Relaxed surfaces of Ti4GeN3 (P63/mmc)

Miller indices refer to the conventional cell with roughly a = 3.0 Å, c = 22.4 Å. A slab's termination, or an adsorbate's site, needn't be the most stable one. Unless it was free, the lattice is the bulk crystal's, which may come from another functional.

A (10-10) slab (8 Ge, 24 N and 32 Ti atoms), relaxed in r2SCAN with the first 40 atoms held:
64
Lattice="3.0079 0 0 0 22.6519 0 0 0 29.4613" pbc="T T F"
Ti 1.504 1.245 11.692
Ti 1.504 10.081 11.692
N 1.504 13.768 11.692
N 1.504 20.21 11.692
N 0 2.442 12.56
N 0 8.884 12.56
Ti 0 12.571 12.56
Ge 0 16.989 12.56
Ti 0 21.407 12.56
N 1.504 0 13.428
Ti 1.504 3.584 13.428
Ti 1.504 7.742 13.428
N 1.504 11.326 13.428
Ti 1.504 14.91 13.428
Ti 1.504 19.068 13.428
Ti 0 1.245 14.296
Ge 0 5.663 14.296
Ti 0 10.081 14.296
N 0 13.768 14.296
N 0 20.21 14.296
N 1.504 2.442 15.165
N 1.504 8.884 15.165
Ti 1.504 12.571 15.165
Ge 1.504 16.989 15.165
Ti 1.504 21.407 15.165
N 0 0 16.033
Ti 0 3.584 16.033
Ti 0 7.742 16.033
N 0 11.326 16.033
Ti 0 14.91 16.033
Ti 0 19.068 16.033
Ti 1.504 1.245 16.901
Ge 1.504 5.663 16.901
Ti 1.504 10.081 16.901
N 1.504 13.768 16.901
N 1.504 20.21 16.901
N 0 2.442 17.77
N 0 8.884 17.77
Ti 0 12.571 17.77
Ti 0 21.407 17.77
Ge 0 16.989 7.399
Ti 1.504 14.917 8.388
Ti 1.504 19.061 8.388
N 0 13.71 9.05
N 0 20.268 9.05
Ge 1.504 16.989 9.957
Ti 1.504 12.592 10.06
Ti 1.504 21.386 10.06
N 0 0.071 10.773
N 0 11.255 10.773
Ti 0 14.914 10.853
Ti 0 19.064 10.853
Ti 1.504 3.588 18.608
Ti 1.504 7.738 18.608
N 1.504 11.397 18.688
N 1.504 22.581 18.688
Ti 0 1.266 19.401
Ti 0 10.06 19.401
Ge 0 5.663 19.505
N 1.504 2.384 20.411
N 1.504 8.942 20.411
Ti 0 3.591 21.073
Ti 0 7.735 21.073
Ge 1.504 5.663 22.062

A (10-11) slab (8 Ge, 24 N and 32 Ti atoms), relaxed in r2SCAN with the first 38 atoms held:
64
Lattice="3.0079 0 0 1.504 22.8012 0 0 0 29.5584" pbc="T T F"
N 3.008 10.657 11.641
Ti 1.504 20.771 11.93
Ti 3.008 14.217 12.051
N 3.008 1.633 12.352
Ti 1.504 9.321 12.362
Ti 3.008 18.348 12.526
N 1.504 12.984 12.783
N 3.008 21.908 12.935
N 3.008 8.032 13.087
Ti 1.504 2.668 13.345
Ti 3.008 11.695 13.509
N 1.504 19.383 13.519
Ti 1.504 6.799 13.82
Ti 3.008 0.245 13.94
Ge 3.008 16.084 14.013
N 1.504 10.359 14.229
Ge 3.008 4.634 14.445
Ti 3.008 20.473 14.518
Ti 1.504 13.919 14.639
N 1.504 1.335 14.939
Ti 3.008 9.023 14.95
Ti 1.504 18.05 15.114
N 3.008 12.686 15.371
N 1.504 21.611 15.523
N 1.504 7.734 15.675
Ti 3.008 2.37 15.933
Ti 1.504 11.397 16.097
N 3.008 19.085 16.107
Ti 3.008 6.501 16.408
Ti 3.008 22.748 16.528
Ge 1.504 15.787 16.601
N 3.008 10.061 16.817
Ge 1.504 4.336 17.033
Ti 1.504 20.176 17.106
Ti 3.008 13.622 17.226
N 3.008 1.038 17.527
Ti 1.504 8.726 17.537
N 1.504 12.389 17.959
Ti 3.008 18.982 7.586
N 1.504 20.047 8.338
Ge 3.008 16.574 8.39
Ti 3.008 21.039 9.484
Ti 1.504 14.512 9.613
Ti 1.504 18.588 9.954
N 3.008 13.245 10.122
N 1.504 22.249 10.364
N 3.008 19.668 10.947
Ti 1.504 12.03 11.023
Ge 1.504 16.396 11.354
Ti 1.504 0.436 11.459
N 3.008 21.245 18.148
N 3.008 7.454 18.259
Ti 1.504 2.08 18.49
Ti 3.008 11.025 18.556
Ti 1.504 6.205 18.961
Ti 1.504 22.484 19.016
N 1.504 9.801 19.413
Ge 3.008 4.041 19.616
Ti 3.008 8.421 20.011
N 1.504 0.681 20.147
Ti 3.008 1.803 20.94
N 1.504 7.196 20.893
Ti 3.008 5.924 21.408
Ge 1.504 3.752 22.152

A (10-12) slab (10 Ge, 30 N and 40 Ti atoms), relaxed in r2SCAN with the first 52 atoms held:
80
Lattice="3.0079 0 0 0 23.2433 0 0 0 31.5385" pbc="T T F"
N 0 7.101 11.837
Ti 0 22.51 11.817
N 1.504 12.056 12.086
Ti 1.504 19.889 12.105
Ti 1.504 5.793 12.427
Ti 0 17.415 12.427
Ti 0 10.694 12.663
Ge 0 3.573 12.808
N 1.504 0.239 12.932
N 1.504 9.286 13.231
N 0 20.908 13.231
N 1.504 18.333 13.529
Ge 0 15 13.654
Ti 0 7.878 13.798
Ti 0 1.157 14.034
Ti 1.504 12.779 14.034
N 1.504 6.517 14.376
Ti 1.504 21.926 14.356
N 0 11.472 14.624
Ti 0 19.305 14.644
Ti 0 5.21 14.966
Ti 1.504 16.831 14.966
Ti 1.504 10.11 15.202
Ge 1.504 2.989 15.346
N 0 22.899 15.471
N 0 8.702 15.769
N 1.504 20.324 15.769
N 0 17.749 16.068
Ge 1.504 14.416 16.192
Ti 1.504 7.295 16.336
Ti 1.504 0.573 16.573
Ti 0 12.195 16.573
N 0 5.933 16.914
Ti 0 21.342 16.894
N 1.504 10.888 17.163
Ti 1.504 18.722 17.183
Ti 1.504 4.626 17.505
Ti 0 16.247 17.505
Ti 0 9.526 17.741
Ge 0 2.405 17.885
N 1.504 22.315 18.009
N 1.504 8.118 18.308
N 0 19.74 18.308
N 1.504 17.165 18.607
Ge 0 13.832 18.731
Ti 0 6.711 18.875
Ti 1.504 11.611 19.111
Ti 0 23.233 19.111
Ti 1.504 20.758 19.433
N 1.504 5.349 19.453
N 0 10.304 19.702
Ti 0 18.138 19.721
Ti 0 18.593 7.595
Ge 0 16.108 8.124
N 1.504 19.574 8.453
Ti 1.504 13.92 9.121
N 0 12.614 9.492
Ti 0 20.451 9.701
Ti 1.504 17.957 9.902
Ti 1.504 11.29 10.241
N 0 9.844 10.679
N 1.504 21.574 10.677
Ge 1.504 15.617 11.036
N 0 18.92 11.003
Ti 1.504 8.525 11.392
Ti 0 13.38 11.528
Ti 0 4.025 20.011
Ti 1.504 8.879 20.147
Ge 1.504 1.787 20.502
N 0 21.728 20.536
N 0 7.561 20.859
N 1.504 19.074 20.861
Ti 1.504 6.115 21.298
Ti 1.504 22.691 21.636
Ti 0 20.197 21.837
N 0 4.791 22.047
Ti 1.504 3.484 22.417
N 1.504 21.073 23.086
Ge 0 1.296 23.415
Ti 0 22.055 23.943

A (10-13) slab (10 Ge, 30 N and 40 Ti atoms), relaxed in r2SCAN with the first 39 atoms held:
80
Lattice="3.0079 0 0 1.504 23.9621 0 0 0 29.4082" pbc="T T F"
Ti 1.504 8.768 11.856
Ti 3.008 23.102 12.208
N 3.008 7.308 12.271
Ti 1.504 15.477 12.333
Ti 3.008 17.971 12.275
Ti 1.504 20.608 12.266
Ti 1.504 5.849 12.685
N 3.008 4.433 13.116
Ge 1.504 12.945 13.297
Ti 3.008 10.696 13.439
N 3.008 16.273 13.526
N 1.504 18.865 13.502
N 3.008 21.457 13.478
Ti 1.504 3.071 13.564
Ge 3.008 0.822 13.707
N 1.504 9.334 13.888
Ti 3.008 7.919 14.318
N 1.504 6.459 14.733
Ti 1.504 17.122 14.738
Ti 3.008 19.758 14.729
Ti 1.504 22.253 14.671
Ti 3.008 14.627 14.796
Ti 3.008 4.999 15.148
N 1.504 3.584 15.578
Ge 3.008 12.095 15.759
Ti 1.504 9.847 15.902
N 1.504 20.607 15.94
Ti 3.008 2.221 16.027
N 1.504 15.423 15.989
N 3.008 18.015 15.964
Ge 3.008 23.935 16.17
N 3.008 8.485 16.35
Ti 1.504 7.069 16.781
Ti 3.008 21.403 17.133
N 3.008 5.609 17.196
Ti 3.008 16.272 17.2
Ti 1.504 18.909 17.191
Ti 1.504 13.778 17.258
Ti 1.504 4.15 17.61
Ti 1.504 17.219 7.417
Ti 3.008 19.685 7.622
Ge 1.504 14.664 8.016
N 3.008 17.918 8.6
N 1.504 20.609 8.607
Ti 3.008 12.361 8.678
N 1.504 11.024 8.904
Ti 3.008 9.629 9.512
N 1.504 8.156 9.789
Ti 1.504 18.785 9.83
Ti 3.008 16.287 9.862
Ti 3.008 21.37 9.931
Ti 3.008 6.764 10.347
N 1.504 5.304 10.587
Ge 3.008 13.833 10.775
Ti 1.504 11.564 11.013
N 1.504 22.325 11.018
Ge 1.504 1.706 11.111
Ti 3.008 3.999 11.11
N 1.504 17.094 11.063
N 3.008 19.713 11.056
N 3.008 10.179 11.433
N 3.008 2.741 18.032
N 3.008 14.528 18.114
Ti 1.504 1.36 18.45
Ti 3.008 8.919 18.351
Ge 1.504 11.22 18.354
N 1.504 17.223 18.381
N 3.008 19.771 18.395
Ge 1.504 23.051 18.694
N 1.504 7.616 18.878
Ti 3.008 6.154 19.12
Ti 3.008 18.126 19.531
Ti 1.504 20.617 19.589
N 1.504 4.767 19.678
Ti 3.008 3.292 19.954
N 1.504 1.898 20.557
Ti 3.008 0.561 20.786
N 1.504 18.856 20.862
Ge 3.008 22.256 21.556
Ti 3.008 19.736 21.825
